Relaxed surfaces of OsB2 (Pmmn)

Miller indices refer to the conventional cell with roughly a = 4.7 Å, b = 2.9 Å, c = 4.1 Å. A slab's termination, or an adsorbate's site, needn't be the most stable one. Unless it was free, the lattice is the bulk crystal's, which may come from another functional.

A (110) slab (20 B and 10 Os atoms), relaxed in r2SCAN+rVV10:
30
Lattice="4.0703 0 0 0 5.4878 0 0 0 25.1113" pbc="T T F"
B 1.474 2.618 7.25
B 2.596 5.361 7.25
Os 0.629 0.707 7.723
Os 3.442 3.451 7.723
B 2.618 1.48 7.984
B 1.452 4.224 7.984
B 1.472 1.119 9.615
B 2.598 3.863 9.615
Os 3.449 1.888 10.137
Os 0.621 4.632 10.137
B 1.476 2.675 10.57
B 2.594 5.419 10.57
B 2.587 2.338 12.07
B 1.483 5.082 12.07
Os 3.451 0.367 12.556
Os 0.62 3.111 12.556
B 1.483 1.14 13.042
B 2.587 3.884 13.042
B 2.594 0.802 14.541
B 1.476 3.546 14.541
Os 0.621 1.59 14.975
Os 3.449 4.334 14.975
B 2.598 2.359 15.496
B 1.472 5.103 15.496
B 1.452 1.997 17.127
B 2.618 4.741 17.127
Os 0.629 0.027 17.389
Os 3.442 2.771 17.389
B 2.596 0.86 17.862
B 1.474 3.604 17.862

A (010) slab (40 B and 20 Os atoms), relaxed in r2SCAN+rVV10:
60
Lattice="4.0703 0 0 0 9.3566 0 0 0 28.7233" pbc="T T F"
B 2.538 0.308 7.257
B 2.538 2.031 7.257
Os 0.533 1.17 7.395
B 1.431 2.657 8.504
B 1.431 9.039 8.504
Os 3.416 3.438 8.656
B 1.494 4.375 8.685
B 1.494 7.32 8.685
Os 3.416 8.257 8.656
Os 0.634 5.848 9.93
B 2.625 4.942 9.973
B 2.625 6.754 9.973
B 2.607 0.263 10.062
B 2.607 2.076 10.062
Os 0.632 1.17 10.156
B 1.491 2.601 11.49
Os 3.459 3.523 11.5
B 1.489 4.43 11.454
B 1.489 7.266 11.454
Os 3.459 8.173 11.5
B 1.491 9.095 11.49
B 2.615 0.256 12.928
B 2.615 2.083 12.928
B 2.603 4.934 12.909
Os 0.632 5.848 12.89
B 2.603 6.762 12.909
Os 0.649 1.17 12.977
B 1.492 4.422 14.346
B 1.492 7.274 14.346
B 1.492 2.595 14.377
Os 3.46 3.509 14.362
Os 3.46 8.187 14.362
B 1.492 9.1 14.377
Os 0.649 5.848 15.746
B 2.603 0.256 15.814
Os 0.632 1.17 15.833
B 2.603 2.083 15.814
B 2.615 4.935 15.795
B 2.615 6.761 15.795
Os 3.459 3.494 17.223
B 1.491 4.417 17.233
B 1.491 7.279 17.233
Os 3.459 8.201 17.223
B 1.489 2.587 17.269
B 1.489 9.108 17.269
Os 0.632 5.848 18.567
B 2.607 4.941 18.661
B 2.607 6.754 18.661
B 2.625 0.263 18.751
Os 0.634 1.17 18.794
B 2.625 2.076 18.751
B 1.494 2.642 20.038
B 1.494 9.054 20.038
Os 3.416 3.579 20.068
Os 3.416 8.117 20.068
B 1.431 4.36 20.219
B 1.431 7.335 20.219
Os 0.533 5.848 21.328
B 2.538 4.986 21.467
B 2.538 6.709 21.467
